Relaxed structures from a DFT study of Au (Fm-3m); in shear on (111) along [11-2]

They can include metastable forms, forms that only their symmetry keeps from distorting, and reference structures, such as a clean host or a free molecule. Many lattices were held, and may come from another functional.

The crystal (Au), relaxed in r2SCAN with its shear strain held at 1.4% and its other strains free:
{"group": "C2/m", "cell": {"a": 5.029, "b": 2.924, "c": 2.934, "beta": 125.57}, "sites": [["Au", "2a", 0, 0, 0]]}

The crystal (Au), relaxed in r2SCAN with its shear strain held at 3.5% and its other strains free:
{"group": "C2/m", "cell": {"a": 4.998, "b": 2.935, "c": 2.96, "beta": 126.05}, "sites": [["Au", "2a", 0, 0, 0]]}

The crystal (Au), relaxed in r2SCAN with its shear strain held at 7% and its other strains free:
{"group": "C2/m", "cell": {"a": 4.969, "b": 2.941, "c": 3.013, "beta": 127.08}, "sites": [["Au", "2a", 0, 0, 0]]}

The crystal (Au), relaxed in r2SCAN with its shear strain held at 10.5% and its other strains free:
{"group": "C2/m", "cell": {"a": 4.953, "b": 2.94, "c": 3.071, "beta": 128.15}, "sites": [["Au", "2a", 0, 0, 0]]}

The crystal (Au), relaxed in r2SCAN with its shear strain held at 14% and its other strains free:
{"group": "C2/m", "cell": {"a": 4.946, "b": 2.932, "c": 3.133, "beta": 129.19}, "sites": [["Au", "2a", 0, 0, 0]]}

The crystal (Au), relaxed in r2SCAN with its shear strain held at 17.5% and its other strains free:
{"group": "C2/m", "cell": {"a": 4.946, "b": 2.921, "c": 3.197, "beta": 130.21}, "sites": [["Au", "2a", 0, 0, 0]]}

The crystal (Au), relaxed in r2SCAN with its shear strain held at 8.75% and its other strains free:
{"group": "C2/m", "cell": {"a": 4.959, "b": 2.942, "c": 3.041, "beta": 127.62}, "sites": [["Au", "2a", 0, 0, 0]]}

The crystal (Au), relaxed in PBEsol with its shear strain held at 1.4% and its other strains free:
{"group": "C2/m", "cell": {"a": 4.979, "b": 2.895, "c": 2.904, "beta": 125.59}, "sites": [["Au", "2a", 0, 0, 0]]}

The crystal (Au), relaxed in PBEsol with its shear strain held at 3.5% and its other strains free:
{"group": "C2/m", "cell": {"a": 4.948, "b": 2.907, "c": 2.93, "beta": 126.1}, "sites": [["Au", "2a", 0, 0, 0]]}

The crystal (Au), relaxed in PBEsol with its shear strain held at 7% and its other strains free:
{"group": "C2/m", "cell": {"a": 4.915, "b": 2.918, "c": 2.98, "beta": 127.12}, "sites": [["Au", "2a", 0, 0, 0]]}

The crystal (Au), relaxed in PBEsol with its shear strain held at 14% and its other strains free:
{"group": "C2/m", "cell": {"a": 4.879, "b": 2.921, "c": 3.091, "beta": 129.19}, "sites": [["Au", "2a", 0, 0, 0]]}

The crystal (Au), relaxed in PBEsol with its shear strain held at 17.5% and its other strains free:
{"group": "C2/m", "cell": {"a": 4.873, "b": 2.915, "c": 3.152, "beta": 130.22}, "sites": [["Au", "2a", 0, 0, 0]]}

The crystal (Au), relaxed in PBEsol with its shear strain held at 8.75% and its other strains free:
{"group": "C2/m", "cell": {"a": 4.902, "b": 2.921, "c": 3.006, "beta": 127.63}, "sites": [["Au", "2a", 0, 0, 0]]}

The crystal (Au), relaxed in PBEsol with its shear strain held at 12.25% and its other strains free:
{"group": "C2/m", "cell": {"a": 4.885, "b": 2.923, "c": 3.062, "beta": 128.68}, "sites": [["Au", "2a", 0, 0, 0]]}

The crystal (Au), relaxed in PBEsol with its shear strain held at 10.5% and its other strains free:
{"group": "C2/m", "cell": {"a": 4.893, "b": 2.922, "c": 3.034, "beta": 128.16}, "sites": [["Au", "2a", 0, 0, 0]]}

The crystal (Au), relaxed in RPBE with its shear strain held at 1.4% and its other strains free:
{"group": "C2/m", "cell": {"a": 5.121, "b": 2.976, "c": 2.987, "beta": 125.57}, "sites": [["Au", "2a", 0, 0, 0]]}

The crystal (Au), relaxed in RPBE with its shear strain held at 3.5% and its other strains free:
{"group": "C2/m", "cell": {"a": 5.09, "b": 2.986, "c": 3.015, "beta": 126.05}, "sites": [["Au", "2a", 0, 0, 0]]}

The crystal (Au), relaxed in RPBE with its shear strain held at 7% and its other strains free:
{"group": "C2/m", "cell": {"a": 5.061, "b": 2.992, "c": 3.069, "beta": 127.08}, "sites": [["Au", "2a", 0, 0, 0]]}

The crystal (Au), relaxed in RPBE with its shear strain held at 10.5% and its other strains free:
{"group": "C2/m", "cell": {"a": 5.043, "b": 2.991, "c": 3.128, "beta": 128.13}, "sites": [["Au", "2a", 0, 0, 0]]}

The crystal (Au), relaxed in RPBE with its shear strain held at 14% and its other strains free:
{"group": "C2/m", "cell": {"a": 5.037, "b": 2.983, "c": 3.191, "beta": 129.16}, "sites": [["Au", "2a", 0, 0, 0]]}

The crystal (Au), relaxed in RPBE with its shear strain held at 17.5% and its other strains free:
{"group": "C2/m", "cell": {"a": 5.037, "b": 2.972, "c": 3.256, "beta": 130.2}, "sites": [["Au", "2a", 0, 0, 0]]}

The crystal (Au), relaxed in RPBE with its shear strain held at 8.75% and its other strains free:
{"group": "C2/m", "cell": {"a": 5.051, "b": 2.992, "c": 3.098, "beta": 127.6}, "sites": [["Au", "2a", 0, 0, 0]]}
